Relaxed crystal structures

SrTeO3 (R3m), relaxed in r2SCAN:
{"group": "R3m", "cell": {"a": 6.004, "c": 8.805}, "sites": [["Sr", "3a", 0, 0, 0], ["Te", "3a", 0, 0, 0.5734], ["O", "9b", 0.1589, 0.8411, 0.4687]]}

BiAlO3 (P4mm), relaxed in r2SCAN:
{"group": "P4mm", "cell": {"a": 3.624, "c": 4.497}, "sites": [["Bi", "1a", 0, 0, 0], ["Al", "1b", 0.5, 0.5, 0.5616], ["O", "1b", 0.5, 0.5, 0.1685], ["O", "2c", 0.5, 0, 0.6769]]}

PbHfO3 (P4mm), relaxed in r2SCAN:
{"group": "P4mm", "cell": {"a": 4.119, "c": 4.212}, "sites": [["Pb", "1a", 0, 0, 0], ["Hf", "1b", 0.5, 0.5, 0.5704], ["O", "1b", 0.5, 0.5, 0.1001], ["O", "2c", 0.5, 0, 0.6361]]}

BiScO3 (R3m), relaxed in r2SCAN:
{"group": "R3m", "cell": {"a": 5.847, "c": 7.437}, "sites": [["Bi", "3a", 0, 0, 0], ["Sc", "3a", 0, 0, 0.4092], ["O", "9b", 0.1545, 0.8455, 0.198]]}
